Relaxed structures: Fm-3m Pt(100) on I4/mmm Gd2BiO2(101)

11 cells of Pt(100) on 3 of Gd2BiO2(101), with [001] along [010]; the film is strained by −1.4% and −2.6% in the plane and +3.0% along its normal. The learned potential PET-MAD placed the film on the substrate, for up to three pairs of terminations. DFT then relaxed up to 6 Å on each side of the interface, with the rest of the substrate held and the rest of the film rigid, and the same atoms of each slab alone.

The interface (Bi12Gd24O24Pt66), relaxed in r2SCAN+rVV10:
126
Lattice="3.8821 0 0 -1.941 21.0869 0 0 0 40.32" pbc="T T F"
O -0.004 0.632 7.183
O 1.937 7.662 7.183
O -0.004 14.691 7.183
Gd 1.937 1.556 7.632
Gd -0.004 8.585 7.632
Gd 1.937 15.614 7.632
Gd 1.938 6.052 8.806
Gd -0.003 13.081 8.806
Gd 1.938 20.11 8.806
O 1.937 0.037 9.08
O -0.004 7.066 9.08
O 1.937 14.095 9.08
Bi -0.016 3.372 9.692
Bi 1.925 10.401 9.692
Bi -0.016 17.43 9.692
O 1.939 6.543 10.92
O -0.002 13.572 10.92
O 1.939 20.601 10.92
Gd 1.938 0.564 11.322
Gd -0.003 7.593 11.322
Gd 1.938 14.621 11.322
Gd 1.941 4.843 12.432
Gd 0 11.872 12.432
Gd 1.941 18.901 12.432
O 0 5.927 12.744
O 1.941 12.956 12.744
O 0 19.985 12.744
Bi 0 2.144 13.677
Bi 1.941 9.173 13.677
Bi 0 16.202 13.677
O 1.941 5.391 14.609
O 0 12.419 14.609
O 1.941 19.448 14.609
Gd 0 6.474 14.921
Gd 1.941 13.503 14.921
Gd 0 20.532 14.921
Gd 1.941 17.795 16.205
Gd 1.94 3.809 16.324
Gd -0.001 10.851 16.258
O 0 18.897 16.449
O -0.001 4.871 16.473
O 1.941 11.934 16.471
Bi 1.941 8.306 17.06
Bi -0.001 15.228 17.595
Bi -0.002 1.165 17.866
O 1.94 4.672 18.436
O -0.001 11.433 18.409
O 1.941 18.343 18.401
Gd -0.001 5.786 18.502
Gd 1.94 12.546 18.601
Gd 0 19.4 18.624
O 1.94 11.197 20.271
O 0.001 18.033 20.311
O -0.001 4.801 20.396
Gd 1.942 17.053 20.428
Gd -0.001 10.321 20.556
Gd 1.94 3.912 20.77
Bi 1.937 0.167 21.336
Bi 1.938 7.559 21.27
Bi -0.002 13.688 21.308
Pt -0.004 15.702 23.033
Pt 1.938 2.153 23.132
Pt 1.938 9.79 23.086
Pt 1.939 5.779 23.244
Pt -0.003 7.846 23.18
Pt -0.003 11.632 23.21
Pt 1.938 13.646 23.237
Pt -0.004 0.168 23.254
Pt -0.003 3.961 23.314
Pt 1.938 17.467 23.288
Pt -0.003 19.291 23.272
Pt 1.938 7.855 25.212
Pt -0.003 9.748 25.237
Pt 1.938 11.645 25.212
Pt -0.004 13.614 25.226
Pt 1.938 15.499 25.25
Pt 1.938 0.175 25.273
Pt -0.003 2.06 25.275
Pt 1.938 3.971 25.278
Pt -0.004 5.934 25.271
Pt -0.003 17.382 25.256
Pt 1.938 19.343 25.297
Pt -0.003 11.669 27.24
Pt -0.003 0.165 27.291
Pt 1.938 2.073 27.292
Pt -0.003 4.004 27.263
Pt 1.938 5.932 27.269
Pt -0.003 7.841 27.263
Pt 1.938 9.755 27.264
Pt 1.938 13.57 27.252
Pt -0.003 15.483 27.287
Pt 1.938 17.404 27.264
Pt -0.003 19.326 27.277
Pt 1.937 0.162 29.279
Pt -0.004 2.079 29.279
Pt 1.937 3.996 29.279
Pt -0.004 5.913 29.279
Pt 1.938 7.83 29.279
Pt -0.004 9.747 29.279
Pt 1.937 11.664 29.279
Pt -0.004 13.581 29.279
Pt 1.938 15.498 29.279
Pt -0.004 17.415 29.279
Pt 1.937 19.332 29.279
Pt -0.005 0.162 31.299
Pt 1.936 2.079 31.299
Pt -0.005 3.996 31.299
Pt 1.936 5.913 31.299
Pt -0.005 7.83 31.299
Pt 1.936 9.746 31.299
Pt -0.005 11.664 31.299
Pt 1.936 13.581 31.299
Pt -0.005 15.498 31.299
Pt 1.936 17.415 31.299
Pt -0.005 19.331 31.299
Pt 1.934 0.162 33.268
Pt -0.007 2.079 33.268
Pt 1.934 3.996 33.268
Pt -0.007 5.913 33.268
Pt 1.934 7.83 33.268
Pt -0.007 9.747 33.268
Pt 1.934 11.664 33.268
Pt -0.007 13.581 33.268
Pt 1.934 15.498 33.268
Pt -0.007 17.415 33.268
Pt 1.934 19.331 33.268

The strained slab of Fm-3m Pt(100) alone (Pt66), relaxed in r2SCAN+rVV10:
66
Lattice="3.8821 0 0 -1.941 21.0869 0 0 0 23.04" pbc="T T F"
Pt -0.005 0.213 6.536
Pt 1.936 2.13 6.536
Pt -0.005 4.047 6.536
Pt 1.936 5.964 6.535
Pt -0.005 7.881 6.536
Pt 1.936 9.798 6.536
Pt -0.005 11.715 6.536
Pt 1.936 13.632 6.536
Pt -0.005 15.549 6.536
Pt 1.936 17.466 6.536
Pt -0.005 19.383 6.536
Pt 1.936 0.212 8.505
Pt -0.005 2.129 8.505
Pt 1.936 4.046 8.505
Pt -0.005 5.963 8.505
Pt 1.936 7.88 8.505
Pt -0.005 9.797 8.505
Pt 1.936 11.714 8.505
Pt -0.005 13.631 8.505
Pt 1.936 15.548 8.505
Pt -0.005 17.465 8.505
Pt 1.936 19.382 8.505
Pt -0.004 0.212 10.507
Pt 1.937 2.129 10.508
Pt -0.004 4.046 10.507
Pt 1.937 5.963 10.508
Pt -0.004 7.88 10.508
Pt 1.937 9.797 10.507
Pt -0.004 11.714 10.507
Pt 1.937 13.631 10.507
Pt -0.004 15.548 10.508
Pt 1.937 17.465 10.507
Pt -0.004 19.382 10.508
Pt 1.938 0.212 12.525
Pt -0.003 2.129 12.525
Pt 1.938 4.046 12.525
Pt -0.003 5.963 12.525
Pt 1.938 7.88 12.525
Pt -0.003 9.797 12.525
Pt 1.938 11.714 12.525
Pt -0.003 13.631 12.525
Pt 1.938 15.548 12.525
Pt -0.003 17.465 12.525
Pt 1.938 19.382 12.525
Pt -0.005 0.211 14.545
Pt 1.936 2.128 14.545
Pt -0.005 4.045 14.545
Pt 1.936 5.962 14.545
Pt -0.005 7.879 14.545
Pt 1.936 9.796 14.545
Pt -0.005 11.713 14.545
Pt 1.936 13.63 14.545
Pt -0.005 15.547 14.545
Pt 1.936 17.464 14.545
Pt -0.005 19.381 14.545
Pt 1.934 0.211 16.514
Pt -0.007 2.128 16.514
Pt 1.934 4.045 16.514
Pt -0.007 5.962 16.514
Pt 1.934 7.879 16.514
Pt -0.007 9.796 16.514
Pt 1.934 11.713 16.514
Pt -0.007 13.63 16.514
Pt 1.934 15.547 16.514
Pt -0.007 17.464 16.514
Pt 1.934 19.381 16.514

The interface (Bi12Gd24O24Pt66), relaxed in r2SCAN+rVV10:
126
Lattice="3.8821 0 0 -1.941 21.0869 0 0 0 40.32" pbc="T T F"
Gd 1.943 5.443 7.234
O 0 6.394 7.169
Gd 0.002 12.472 7.234
O 1.941 13.424 7.169
Gd 1.943 19.501 7.234
O 0 20.453 7.169
Bi -0.005 2.952 8.519
Bi 1.936 9.981 8.519
Bi -0.005 17.01 8.519
O 1.94 6.301 9.139
O -0.001 13.33 9.139
O 1.94 20.359 9.139
Gd 1.939 0.32 9.293
Gd -0.002 7.349 9.293
Gd 1.939 14.378 9.293
Gd 1.941 4.796 10.795
Gd -0.001 11.825 10.795
Gd 1.941 18.854 10.795
O -0.001 5.925 11.003
O 1.94 12.954 11.003
O -0.001 19.983 11.003
Bi 0 2.144 11.939
Bi 1.941 9.173 11.939
Bi 0 16.202 11.939
O 1.941 5.391 12.871
O 0 12.419 12.871
O 1.941 19.448 12.871
Gd 0 6.474 13.183
Gd 1.941 13.503 13.183
Gd 0 20.532 13.183
Gd 1.941 3.771 14.426
Gd 0 10.8 14.426
Gd 1.941 17.829 14.426
O 0 4.854 14.737
O 1.941 11.883 14.737
O 0 18.913 14.737
Bi 1.94 8.061 15.586
Bi 0 15.055 15.664
Bi -0.001 0.995 15.767
O 1.941 4.457 16.569
O 0 11.415 16.596
O 1.941 18.414 16.617
Gd 0 5.481 16.849
Gd 1.941 12.368 16.927
Gd 0 19.361 16.954
Gd 0 9.54 17.831
Gd 1.941 16.576 17.937
Gd 1.941 2.726 17.969
O -0.001 3.841 18.404
O 1.941 10.582 18.432
O 0 17.595 18.546
O 0 8.98 19.898
O 1.941 15.808 19.947
O 1.94 2.762 20.1
Gd -0.001 3.659 20.727
Gd 1.941 9.758 20.691
Gd 0 16.334 20.867
Bi 0 12.512 21.111
Bi 1.94 6.396 21.232
Bi -0.001 0.274 21.292
Pt 1.941 12.037 22.998
Pt 1.94 4.232 23.112
Pt -0.001 6.194 23.147
Pt 0 10.107 23.073
Pt 1.94 0.433 23.205
Pt 0 2.372 23.222
Pt 1.941 8.259 23.186
Pt -0.001 14.132 23.151
Pt 1.94 19.526 23.202
Pt 1.94 15.911 23.285
Pt -0.001 17.762 23.271
Pt -0.001 11.999 25.109
Pt -0.001 0.469 25.248
Pt 1.94 2.413 25.222
Pt -0.001 4.318 25.219
Pt 1.94 6.231 25.185
Pt -0.001 8.183 25.19
Pt 1.94 10.104 25.177
Pt 1.94 13.882 25.198
Pt -0.001 15.81 25.28
Pt 1.939 17.759 25.289
Pt -0.002 19.67 25.283
Pt -0.002 2.414 27.228
Pt 1.939 4.335 27.241
Pt -0.002 6.255 27.222
Pt 1.939 8.165 27.212
Pt -0.002 10.086 27.212
Pt 1.939 11.978 27.206
Pt -0.002 13.863 27.226
Pt 1.939 0.508 27.262
Pt 1.939 15.79 27.255
Pt -0.002 17.733 27.267
Pt 1.939 19.665 27.269
Pt -0.003 0.486 29.248
Pt 1.938 2.403 29.248
Pt -0.003 4.32 29.248
Pt 1.938 6.237 29.248
Pt -0.003 8.154 29.248
Pt 1.938 10.071 29.248
Pt -0.003 11.988 29.248
Pt 1.938 13.905 29.248
Pt -0.003 15.822 29.248
Pt 1.938 17.739 29.248
Pt -0.003 19.656 29.248
Pt 1.936 0.485 31.267
Pt -0.005 2.402 31.267
Pt 1.936 4.319 31.267
Pt -0.005 6.236 31.267
Pt 1.936 8.153 31.267
Pt -0.005 10.07 31.267
Pt 1.936 11.987 31.267
Pt -0.005 13.904 31.267
Pt 1.936 15.821 31.267
Pt -0.005 17.738 31.267
Pt 1.936 19.655 31.267
Pt -0.006 0.485 33.237
Pt 1.935 2.402 33.237
Pt -0.006 4.319 33.237
Pt 1.935 6.236 33.237
Pt -0.006 8.153 33.237
Pt 1.935 10.07 33.237
Pt -0.006 11.987 33.237
Pt 1.935 13.904 33.237
Pt -0.006 15.821 33.237
Pt 1.935 17.738 33.237
Pt -0.006 19.655 33.237

The interface (Bi12Gd24O24Pt66), relaxed in r2SCAN+rVV10:
126
Lattice="3.8821 0 0 -1.941 21.0869 0 0 0 38.4" pbc="T T F"
Bi -0.006 3.99 6.733
Bi 1.935 11.019 6.733
Bi -0.006 18.048 6.733
O -0.004 0.405 6.877
O 1.937 7.434 6.877
O -0.004 14.463 6.877
Gd 1.935 1.353 7.152
Gd -0.006 8.382 7.152
Gd 1.935 15.411 7.152
Gd 1.937 5.974 8.501
Gd -0.004 13.003 8.501
Gd 1.937 20.032 8.501
O 1.938 0.004 8.834
O -0.003 7.033 8.834
O 1.938 14.062 8.834
Bi 0.004 3.176 9.729
Bi 1.945 10.205 9.729
Bi 0.004 17.234 9.729
O 1.94 6.472 10.685
O -0.001 13.501 10.685
O 1.94 20.53 10.685
Gd 1.938 0.499 11.008
Gd -0.004 7.528 11.008
Gd 1.938 14.557 11.008
Gd 1.941 4.843 12.206
Gd 0 11.872 12.206
Gd 1.941 18.901 12.206
O 0 5.927 12.517
O 1.941 12.956 12.517
O 0 19.985 12.517
Bi 0 2.144 13.45
Bi 1.941 9.173 13.45
Bi 0 16.202 13.45
O 1.941 5.391 14.383
O 0 12.419 14.383
O 1.941 19.448 14.383
Gd 0 6.474 14.694
Gd 1.941 13.503 14.694
Gd 0 20.532 14.694
Gd 1.941 3.878 15.987
Gd 0 10.959 16.039
Gd 1.941 17.996 16.056
O 0 4.964 16.308
O 1.941 12.035 16.395
O 0 19.062 16.408
Bi 0 15.283 16.631
Bi 1.941 8.223 16.708
Bi 0 1.151 16.866
O 1.941 4.438 18.129
O 0 11.36 18.23
O 1.94 18.309 18.265
Gd 0 5.45 18.581
Gd 1.941 12.266 18.795
Gd -0.001 19.164 18.868
Gd 0 9.286 19.239
Gd 1.939 16.205 19.273
Gd 1.941 2.534 19.361
O 1.941 10.195 19.611
O 0 3.587 19.745
O -0.002 17.069 19.687
Pt 1.934 6.593 21.149
Pt 1.936 14.078 21.278
Pt -0.006 0.778 21.543
Pt -0.007 4.692 21.554
Pt -0.006 12.301 21.64
Pt -0.005 16.008 21.573
Pt -0.006 20.001 21.645
Pt 1.934 10.374 21.66
Pt -0.006 8.366 21.797
Pt 1.935 18.112 21.759
Pt 1.935 2.651 22.006
Pt -0.006 14.236 23.533
Pt -0.007 6.428 23.556
Pt 1.935 12.312 23.629
Pt 1.936 16.072 23.644
Pt 1.933 4.675 23.701
Pt 1.935 8.371 23.68
Pt -0.006 10.363 23.681
Pt -0.005 18.005 23.674
Pt 1.934 19.968 23.702
Pt 1.935 0.718 23.761
Pt -0.007 2.693 23.792
Pt -0.006 8.421 25.649
Pt -0.007 12.303 25.631
Pt -0.006 0.748 25.738
Pt 1.934 2.7 25.717
Pt -0.006 4.641 25.706
Pt 1.935 6.533 25.69
Pt 1.935 10.364 25.681
Pt 1.935 14.187 25.659
Pt -0.007 16.071 25.669
Pt 1.934 17.994 25.672
Pt -0.007 19.91 25.705
Pt 1.934 0.768 27.697
Pt -0.007 2.685 27.697
Pt 1.934 4.602 27.697
Pt -0.007 6.519 27.697
Pt 1.934 8.436 27.697
Pt -0.007 10.353 27.697
Pt 1.934 12.27 27.697
Pt -0.007 14.187 27.697
Pt 1.934 16.104 27.697
Pt -0.007 18.021 27.697
Pt 1.934 19.938 27.697
Pt -0.009 0.767 29.716
Pt 1.932 2.684 29.716
Pt -0.009 4.601 29.716
Pt 1.932 6.518 29.716
Pt -0.009 8.435 29.716
Pt 1.932 10.352 29.716
Pt -0.009 12.269 29.716
Pt 1.932 14.186 29.716
Pt -0.009 16.103 29.716
Pt 1.932 18.02 29.716
Pt -0.009 19.937 29.716
Pt 1.931 0.767 31.686
Pt -0.011 2.684 31.686
Pt 1.931 4.601 31.686
Pt -0.011 6.518 31.686
Pt 1.931 8.435 31.686
Pt -0.011 10.352 31.686
Pt 1.931 12.269 31.686
Pt -0.011 14.186 31.686
Pt 1.931 16.103 31.686
Pt -0.011 18.02 31.686
Pt 1.931 19.937 31.686
